Relaxed point defects in BiLu15O24 (R-3)

Each is one defect in a periodic cell, named by the atoms that it adds and removes. Nearby atoms may have rearranged, and its site needn't be the most stable one. Unless it was free, the lattice is the bulk crystal's, which may come from another functional.

Bi in place of one O atom (Bi3Lu30O47, charge +2, atomic moments summing to 0.8 μB), loosely relaxed in r2SCAN:
80
Lattice="7.3597 4.2492 -6.0016 -7.3597 4.2492 -6.0016 0 8.4983 6.0016" pbc="T T T"
Lu -0.181 6.234 -8.781
Lu -1.826 9.899 -8.693
O -1.881 7.712 -8.556
O 0.267 10.576 -8.513
O 1.75 7.24 -8.447
O -3.528 6.053 -6.767
O -0.292 12.834 -6.799
O 3.987 6.748 -6.651
O -0.265 6.527 -6.535
O 1.951 9.35 -6.523
O -1.647 9.76 -6.522
Lu 0.275 10.779 -6.273
Lu -5.463 7.201 -6.195
Lu 1.848 7.201 -6.178
Lu -2.088 7.628 -6.222
Lu -3.636 10.604 -5.966
Lu -0.331 4.452 -5.856
Lu -3.895 4.116 -5.752
Lu -1.811 14.016 -5.777
Bi 4.493 4.841 -5.507
O 2.062 11.96 -5.515
O 1.737 5.06 -5.386
O -3.959 8.506 -5.324
O -5.592 5.372 -4.958
O 0.158 14.938 -4.932
O -0.101 10.613 -4.103
O -1.619 7.446 -4.048
O 1.902 7.586 -4.01
O 3.784 10.3 -3.885
O -3.403 10.871 -3.768
O -0.336 4.348 -3.699
O 5.409 7.709 -3.663
O -3.301 4.237 -3.62
O -1.926 13.539 -3.579
Lu 1.851 11.41 -3.475
Lu 0.303 2.302 -3.198
Lu 1.668 5.452 -3.175
Lu -3.44 8.649 -3.186
Lu -5.483 11.355 -3.178
Lu 5.275 11.831 -3.186
Lu -7.323 8.524 -2.981
Lu -3.647 14.831 -2.97
Lu -3.609 2.123 -2.941
Bi 0.017 8.505 -2.932
Lu -5.238 5.167 -2.799
Lu -1.825 5.609 -2.776
Lu 3.528 8.416 -2.765
Lu -1.586 11.555 -2.771
O 3.27 12.753 -2.516
O 2.085 3.465 -2.359
O -5.343 9.261 -2.355
O -3.736 6.696 -2.254
O 3.47 6.18 -2.156
O 0.47 12.616 -2.022
O 0.148 6.453 -1.924
O -1.833 9.453 -1.905
O 2.001 9.936 -1.8
O 5.688 11.479 -1.084
O -5.409 11.764 -1.053
O -0.067 2.17 -1.043
O -1.95 5.117 -0.657
Lu 2.358 11.981 -0.699
O 4.031 8.433 -0.59
O -2.046 11.955 -0.647
Lu -5.695 9.701 -0.202
Lu -3.629 6.409 -0.059
Lu -1.484 3.272 0.19
Lu -0.217 6.276 0.242
Lu 2.099 9.235 0.311
Lu -1.812 9.876 0.251
O 1.72 7.158 0.549
O -1.876 7.712 0.515
O 0.397 10.745 0.473
O 0.398 4.231 0.811
O 3.534 10.802 0.814
O -3.871 10.379 0.861
O -0.223 6.437 2.5
O 1.912 9.285 2.542
O -1.606 9.747 2.514
Bi 0.083 8.481 5.884

Bi in place of one O atom (Bi3Lu30O47, charge +4, atomic moments summing to 0.8 μB), loosely relaxed in r2SCAN:
80
Lattice="7.3597 4.2492 -6.0016 -7.3597 4.2492 -6.0016 0 8.4983 6.0016" pbc="T T T"
Lu -0.177 6.22 -8.768
Lu -1.807 9.872 -8.677
O -1.872 7.712 -8.598
O 1.75 7.243 -8.46
O 0.277 10.559 -8.525
O -3.501 6.059 -6.778
O -0.316 12.85 -6.832
O 4.034 6.608 -6.73
O -0.222 6.528 -6.511
O 1.972 9.34 -6.501
O -1.64 9.766 -6.536
Lu 0.282 10.784 -6.285
Lu -5.437 7.23 -6.193
Lu 1.886 7.19 -6.186
Lu -2.07 7.631 -6.206
Lu -3.626 10.613 -5.951
Lu -3.875 4.127 -5.75
Bi -7.191 4.279 -5.832
Lu -0.366 4.486 -5.801
Lu -1.792 14.042 -5.777
Bi 4.37 4.648 -5.674
O 2.07 11.967 -5.544
O 1.878 5.011 -5.355
O -3.939 8.524 -5.328
O -5.5 5.428 -4.92
O 0.168 14.881 -4.919
O -1.636 7.431 -4.057
O -0.097 10.642 -4.121
O 1.925 7.551 -4.019
O 3.8 10.298 -3.872
O -3.427 10.89 -3.751
O -0.313 4.352 -3.67
O 5.405 7.625 -3.732
O -3.28 4.227 -3.631
O -1.945 13.547 -3.627
Lu 1.878 11.387 -3.537
Lu 0.304 2.284 -3.179
Lu -3.439 8.661 -3.182
Lu -5.513 11.378 -3.158
Lu 1.649 5.46 -3.126
Lu -7.314 8.502 -3.013
Bi 0.018 8.512 -2.971
Lu -3.641 14.831 -2.954
Lu -5.203 5.173 -2.76
Lu -1.826 5.622 -2.771
Lu 3.539 8.389 -2.79
Lu -1.59 11.564 -2.787
O 3.251 12.717 -2.46
O -5.35 9.297 -2.358
O 2.077 3.457 -2.348
O 3.494 6.154 -2.168
O -3.723 6.71 -2.237
O 0.426 12.619 -2.022
O 0.137 6.483 -1.906
O -1.81 9.465 -1.922
O 1.954 9.881 -1.825
O -0.049 2.033 -0.994
O -5.608 11.883 -0.984
O 5.662 11.775 -0.938
Lu 2.099 11.878 -0.776
O -1.957 5.102 -0.656
O 4.031 8.465 -0.587
O -2.031 11.979 -0.642
Lu -5.707 9.69 -0.225
Lu -3.609 6.415 -0.059
Lu -1.497 3.255 0.141
Lu -1.805 9.876 0.228
Lu -0.224 6.277 0.25
Lu 2.124 9.208 0.315
O -1.875 7.716 0.542
O 0.414 10.772 0.464
O 1.714 7.157 0.58
O 0.382 4.222 0.781
O -3.882 10.395 0.796
O 3.539 10.928 0.772
O -0.256 6.429 2.547
O 1.943 9.303 2.517
O -1.617 9.758 2.491
Lu -2.075 7.606 2.817
Lu -3.633 10.609 3.006

Bi in place of one Lu atom (Bi3Lu29O48, charge +2), loosely relaxed in r2SCAN:
80
Lattice="7.3597 4.2492 -6.0016 -7.3597 4.2492 -6.0016 0 8.4983 6.0016" pbc="T T T"
Lu 2.083 9.432 -8.786
Lu -1.833 9.848 -8.787
O 1.655 7.254 -8.481
O -1.888 7.659 -8.475
O 0.241 10.571 -8.486
O -3.595 6.058 -6.806
O 3.886 6.594 -6.784
O -0.312 12.836 -6.8
O -0.263 6.334 -6.473
O 1.908 9.328 -6.502
O -1.67 9.738 -6.495
Lu 1.874 7.183 -6.236
Lu -2.131 7.591 -6.197
Lu 0.241 10.789 -6.212
Lu -3.917 4.155 -5.778
Lu 5.722 7.319 -5.785
Lu -1.834 14.043 -5.798
O 1.92 4.961 -5.417
O -4.009 8.517 -5.367
O 2.03 11.966 -5.36
O 5.478 5.192 -4.94
O -5.594 5.395 -4.942
O 0.116 14.897 -4.939
O -1.763 7.366 -4.06
O 1.877 7.515 -4.072
O -0.105 10.634 -4.035
O -0.332 4.354 -3.9
O 3.768 10.307 -3.801
O -3.455 10.862 -3.805
O -3.352 4.228 -3.632
O 5.375 7.722 -3.635
O -2.003 13.532 -3.625
Lu 0.264 2.254 -3.185
Lu 1.656 5.454 -3.181
Lu -3.486 8.627 -3.206
Lu 1.888 11.424 -3.218
Lu -3.68 2.125 -3.003
Bi 0 8.5 -3.001
Lu -1.888 5.574 -2.785
Lu 3.486 8.371 -2.797
Lu -1.656 11.542 -2.821
Lu -0.263 14.743 -2.822
O 2.003 3.464 -2.379
O -5.375 9.275 -2.37
O 3.353 12.77 -2.373
O 3.456 6.134 -2.2
O -3.768 6.691 -2.204
O 0.331 12.644 -2.104
O 0.106 6.364 -1.97
O -1.876 9.481 -1.933
O 1.764 9.632 -1.944
O -0.116 2.1 -1.067
O 5.594 11.603 -1.062
O -5.479 11.805 -1.065
O -2.03 5.032 -0.644
O 4.009 8.479 -0.636
O -1.921 12.038 -0.587
Lu 1.834 2.954 -0.207
Lu -5.722 9.678 -0.22
Lu 3.915 12.841 -0.227
Bi 0 0 -0.002
Lu -3.68 6.375 -0.002
Lu 3.68 6.374 -0.001
Bi 0.001 12.745 -0.001
Lu -0.24 6.209 0.208
Lu 2.13 9.406 0.194
Lu -1.872 9.814 0.231
O 1.671 7.259 0.491
O -1.908 7.669 0.498
O 0.263 10.661 0.468
O 0.312 4.162 0.795
O -3.886 10.403 0.779
O 3.596 10.939 0.801
O -0.24 6.426 2.483
O 1.888 9.337 2.471
O -1.655 9.743 2.476
Lu 1.834 7.149 2.781
Lu -2.082 7.566 2.782
Lu 0 4.249 2.999
Lu 3.679 10.623 2.999

Bi in place of one Lu atom (Bi3Lu29O48, charge +1, atomic moments summing to 0.9 μB), loosely relaxed in r2SCAN:
80
Lattice="7.3597 4.2492 -6.0016 -7.3597 4.2492 -6.0016 0 8.4983 6.0016" pbc="T T T"
Lu -0.255 6.261 -8.82
Lu -1.84 9.857 -8.791
O 1.674 7.264 -8.497
O -1.915 7.676 -8.495
O 0.241 10.57 -8.497
O -3.583 6.054 -6.799
O 3.912 6.607 -6.8
O -0.32 12.831 -6.801
O -0.224 6.459 -6.518
O 1.916 9.334 -6.509
O -1.674 9.745 -6.506
Lu 1.876 7.184 -6.221
Lu -2.11 7.591 -6.212
Lu 0.245 10.78 -6.225
Lu -3.911 4.136 -5.785
Lu 5.733 7.32 -5.782
Lu -1.842 14.049 -5.799
O -4.008 8.517 -5.37
O 2.025 11.963 -5.37
O 2.005 5.034 -5.343
O 5.488 5.2 -4.942
O -5.597 5.392 -4.945
O 0.111 14.903 -4.948
O -1.758 7.352 -4.065
O 1.873 7.543 -4.056
O -0.105 10.596 -4.06
O -0.311 4.319 -3.768
O 3.767 10.308 -3.802
O -3.456 10.854 -3.809
O -3.343 4.232 -3.641
O 5.371 7.733 -3.635
O -2.02 13.538 -3.642
Lu 1.649 5.446 -3.171
Lu -3.481 8.618 -3.215
Lu 1.864 11.432 -3.227
Lu -3.68 2.125 -3.003
Lu 3.68 2.125 -3.003
Bi 0 8.499 -3.002
Lu -5.271 5.184 -2.793
Lu -1.864 5.567 -2.777
Lu 3.481 8.38 -2.789
Lu -1.648 11.55 -2.833
O 2.02 3.459 -2.362
O -5.371 9.264 -2.369
O 3.344 12.766 -2.363
O 3.457 6.143 -2.196
O -3.767 6.69 -2.203
O 0.311 12.679 -2.236
O 0.106 6.401 -1.946
O -1.872 9.454 -1.949
O 1.758 9.646 -1.94
O -0.111 2.094 -1.057
O 5.596 11.605 -1.059
O -5.488 11.797 -1.062
O -2.006 11.963 -0.661
O -2.024 5.034 -0.634
O 4.008 8.479 -0.634
Lu 1.841 2.948 -0.205
Lu -5.732 9.677 -0.222
Lu 3.91 12.86 -0.218
Bi 0 0 -0.001
Lu -3.68 6.374 -0.002
Lu 3.68 6.373 -0.002
Bi 0 12.747 -0.002
Lu -0.243 6.218 0.219
Lu 2.109 9.406 0.206
Lu -1.875 9.813 0.216
O 1.675 7.252 0.502
O -1.916 7.663 0.505
O 0.224 10.538 0.514
O 0.32 4.167 0.796
O -3.911 10.389 0.795
O 3.582 10.942 0.794
O -0.241 6.427 2.492
O 1.915 9.32 2.49
O -1.674 9.733 2.493
Lu 1.841 7.14 2.786
Lu -2.088 7.565 2.79
Lu 0.256 10.736 2.816
Lu 0.001 4.249 2.999
